Relaxed surfaces of LaKBa4In4O12 (Cmmm)

Miller indices refer to the conventional cell with roughly a = 5.9 Å, b = 21.1 Å, c = 5.9 Å. A slab's termination, or an adsorbate's site, needn't be the most stable one. Unless it was free, the lattice is the bulk crystal's, which may come from another functional.

A (010) slab with CO added as an adsorbate (8 Ba, 1 C, 8 In, 2 K, 2 La and 25 O atoms), relaxed in r2SCAN with the first 24 atoms held:
46
Lattice="5.905 5.9082 0 -5.905 5.9082 0 0 0 24.0581" pbc="T T F"
O 0 2.954 6.683
O -2.952 5.908 6.683
O 2.952 5.908 6.683
O 0 8.862 6.683
Ba 0 0 6.949
Ba 0 5.908 6.949
Ba -2.952 2.954 7.009
Ba 2.952 2.954 7.009
In 0 2.954 8.748
In -2.952 5.908 8.747
In 2.952 5.908 8.747
In 0 8.862 8.748
O -1.405 1.405 9.134
O 1.405 1.405 9.134
O -4.5 4.503 9.134
O -1.405 4.503 9.134
O 1.405 4.503 9.134
O 4.5 4.503 9.134
O -1.405 7.314 9.134
O 1.405 7.314 9.134
La 0 0 10.779
K -2.952 2.954 10.779
K 2.952 2.954 10.779
La 0 5.908 10.779
O -4.511 4.535 12.296
O 1.412 4.5 12.343
O -1.395 4.577 12.316
O 4.506 4.534 12.41
O 1.344 7.312 12.386
O -1.434 1.447 12.46
O 1.374 1.392 12.557
In -2.976 5.887 12.744
In 2.93 5.923 12.748
In -0.034 2.997 12.819
O -1.491 7.365 12.751
In -0.004 8.894 12.856
Ba 2.791 3.2 14.665
Ba -0.016 5.93 14.706
Ba 2.914 8.65 14.669
Ba 0.002 11.775 14.657
O 2.896 5.917 14.834
O 0.023 3.221 14.857
O -2.934 5.366 14.903
O 0.317 9.095 14.871
C -3.164 6.455 15.694
O -2.144 6.907 16.264

A (010) slab with CO added as an adsorbate (8 Ba, 1 C, 8 In, 2 K, 2 La and 25 O atoms), relaxed in r2SCAN with the first 24 atoms held:
46
Lattice="5.905 5.9082 0 -5.905 5.9082 0 0 0 24.0581" pbc="T T F"
O 0 2.954 6.683
O -2.952 5.908 6.683
O 2.952 5.908 6.683
O 0 8.862 6.683
Ba 0 0 6.949
Ba 0 5.908 6.949
Ba -2.952 2.954 7.009
Ba 2.952 2.954 7.009
In 0 2.954 8.748
In -2.952 5.908 8.747
In 2.952 5.908 8.747
In 0 8.862 8.748
O -1.405 1.405 9.134
O 1.405 1.405 9.134
O -4.5 4.503 9.134
O -1.405 4.503 9.134
O 1.405 4.503 9.134
O 4.5 4.503 9.134
O -1.405 7.314 9.134
O 1.405 7.314 9.134
La 0 0 10.779
K -2.952 2.954 10.779
K 2.952 2.954 10.779
La 0 5.908 10.779
O -1.317 1.365 12.252
O -1.332 4.536 12.317
O -4.56 4.565 12.289
O 1.355 7.27 12.256
O 4.469 4.498 12.644
O -1.425 7.32 12.6
O 1.444 4.478 12.703
O -4.45 7.359 12.718
In -0.046 2.955 12.791
In 0.083 8.859 12.823
In -2.93 5.796 12.915
In 2.973 6.048 12.875
Ba -2.856 8.891 14.464
Ba 0.041 11.731 14.615
Ba 0.135 6.023 14.67
O -0.572 2.675 14.889
O 2.832 6.287 14.907
O 0.121 8.846 14.907
O -3.117 5.59 14.951
Ba 2.753 8.882 15.499
C -0.212 3.174 16.102
O 0.94 3.671 16.14

A (010) slab with CO added as an adsorbate (8 Ba, 1 C, 8 In, 2 K, 2 La and 25 O atoms), relaxed in r2SCAN with the first 24 atoms held:
46
Lattice="5.905 5.9082 0 -5.905 5.9082 0 0 0 24.0581" pbc="T T F"
O 0 2.954 6.683
O -2.952 5.908 6.683
O 2.952 5.908 6.683
O 0 8.862 6.683
Ba 0 0 6.949
Ba 0 5.908 6.949
Ba -2.952 2.954 7.009
Ba 2.952 2.954 7.009
In 0 2.954 8.748
In -2.952 5.908 8.747
In 2.952 5.908 8.747
In 0 8.862 8.748
O -1.405 1.405 9.134
O 1.405 1.405 9.134
O -4.5 4.503 9.134
O -1.405 4.503 9.134
O 1.405 4.503 9.134
O 4.5 4.503 9.134
O -1.405 7.314 9.134
O 1.405 7.314 9.134
La 0 0 10.779
K -2.952 2.954 10.779
K 2.952 2.954 10.779
La 0 5.908 10.779
O 1.409 1.431 12.328
O 1.378 7.298 12.287
O 4.518 7.256 12.327
O -1.392 7.225 12.379
O 1.345 10.429 12.404
O 4.425 4.448 12.53
O 1.329 4.496 12.543
In -0.029 2.899 12.735
O -1.501 4.376 12.751
In 2.925 5.928 12.829
In -0.018 8.831 12.758
In -2.988 5.898 12.855
Ba -3.012 8.774 14.627
Ba 0.071 6.12 14.729
Ba 2.93 8.861 14.738
Ba -0.021 11.601 14.654
O 0.037 8.815 14.84
O -0.008 2.409 14.892
O -3.209 6.159 14.877
O 2.87 6.22 14.859
C 0.201 3.443 15.758
O -0.839 3.865 16.316

A (010) slab with CO added as an adsorbate (8 Ba, 1 C, 8 In, 2 K, 2 La and 25 O atoms), relaxed in r2SCAN with the first 24 atoms held:
46
Lattice="5.905 5.9082 0 -5.905 5.9082 0 0 0 24.0581" pbc="T T F"
O 0 2.954 6.683
O -2.952 5.908 6.683
O 2.952 5.908 6.683
O 0 8.862 6.683
Ba 0 0 6.949
Ba 0 5.908 6.949
Ba -2.952 2.954 7.009
Ba 2.952 2.954 7.009
In 0 2.954 8.748
In -2.952 5.908 8.747
In 2.952 5.908 8.747
In 0 8.862 8.748
O -1.405 1.405 9.134
O 1.405 1.405 9.134
O -4.5 4.503 9.134
O -1.405 4.503 9.134
O 1.405 4.503 9.134
O 4.5 4.503 9.134
O -1.405 7.314 9.134
O 1.405 7.314 9.134
La 0 0 10.779
K -2.952 2.954 10.779
K 2.952 2.954 10.779
La 0 5.908 10.779
O 4.507 4.51 12.348
O -1.389 1.412 12.438
O -4.491 4.518 12.417
O -1.395 4.512 12.364
O 1.404 4.52 12.428
O -1.388 7.317 12.421
O 1.414 1.423 12.504
O 1.418 7.327 12.489
In 0.009 2.968 12.808
In -2.943 5.926 12.808
In 2.965 5.919 12.81
In 0.01 8.878 12.79
Ba -2.909 3.065 14.552
Ba -0.037 5.902 14.614
Ba -2.845 8.965 14.573
Ba -0.038 11.773 14.639
O -0.156 3.105 14.879
O -2.825 5.73 14.861
O 3.069 5.72 14.864
O -0.136 8.965 14.853
C 0.331 2.106 16.892
O 0.545 2.986 17.583

A (010) slab with CO added as an adsorbate (8 Ba, 1 C, 8 In, 2 K, 2 La and 25 O atoms), relaxed in r2SCAN with the first 24 atoms held:
46
Lattice="5.905 5.9082 0 -5.905 5.9082 0 0 0 24.0581" pbc="T T F"
O 0 2.954 6.683
O -2.952 5.908 6.683
O 2.952 5.908 6.683
O 0 8.862 6.683
Ba 0 0 6.949
Ba 0 5.908 6.949
Ba -2.952 2.954 7.009
Ba 2.952 2.954 7.009
In 0 2.954 8.748
In -2.952 5.908 8.747
In 2.952 5.908 8.747
In 0 8.862 8.748
O -1.405 1.405 9.134
O 1.405 1.405 9.134
O -4.5 4.503 9.134
O -1.405 4.503 9.134
O 1.405 4.503 9.134
O 4.5 4.503 9.134
O -1.405 7.314 9.134
O 1.405 7.314 9.134
La 0 0 10.779
K -2.952 2.954 10.779
K 2.952 2.954 10.779
La 0 5.908 10.779
O -1.395 1.401 12.381
O -1.392 4.5 12.426
O -4.5 7.303 12.442
O -1.391 7.305 12.359
O 1.415 7.304 12.433
O -1.39 10.408 12.399
O -4.484 4.494 12.486
O 1.408 4.496 12.478
In 0.011 2.943 12.807
In -2.942 5.903 12.815
In 2.963 5.89 12.803
In 0.01 8.853 12.79
Ba 3.002 8.76 14.545
Ba -0.036 5.919 14.614
Ba 5.853 5.887 14.631
Ba -2.832 8.772 14.587
O -0.167 2.945 14.88
O -2.808 6.092 14.868
O 3.071 6.061 14.859
O -0.145 8.813 14.853
C 0.5 2.049 16.896
O 0.971 2.93 17.447

A (010) slab (8 Ba, 8 In, 2 K, 2 La and 24 O atoms), relaxed in r2SCAN with the first 24 atoms held:
44
Lattice="5.905 5.9082 0 -5.905 5.9082 0 0 0 24.0581" pbc="T T F"
O 0 2.954 6.683
O -2.952 5.908 6.683
O 2.952 5.908 6.683
O 0 8.862 6.683
Ba 0 0 6.949
Ba 0 5.908 6.949
Ba -2.952 2.954 7.009
Ba 2.952 2.954 7.009
In 0 2.954 8.748
In -2.952 5.908 8.747
In 2.952 5.908 8.747
In 0 8.862 8.748
O -1.405 1.405 9.134
O 1.405 1.405 9.134
O -4.5 4.503 9.134
O -1.405 4.503 9.134
O 1.405 4.503 9.134
O 4.5 4.503 9.134
O -1.405 7.314 9.134
O 1.405 7.314 9.134
La 0 0 10.779
K -2.952 2.954 10.779
K 2.952 2.954 10.779
La 0 5.908 10.779
O 1.385 1.404 12.423
O -4.507 4.509 12.362
O -1.403 4.523 12.421
O 1.399 4.508 12.362
O 4.501 4.522 12.421
O 1.384 7.312 12.423
O -1.42 1.42 12.492
O -1.42 7.328 12.495
In -0.012 2.964 12.809
In -2.963 5.919 12.808
In 2.942 5.92 12.809
In -0.012 8.873 12.809
Ba -3.044 3.047 14.563
Ba 2.861 3.048 14.561
Ba -5.867 5.869 14.604
Ba 0.036 5.87 14.603
O 0.163 3.071 14.867
O -3.07 5.737 14.866
O 2.835 5.739 14.867
O 0.163 8.98 14.867
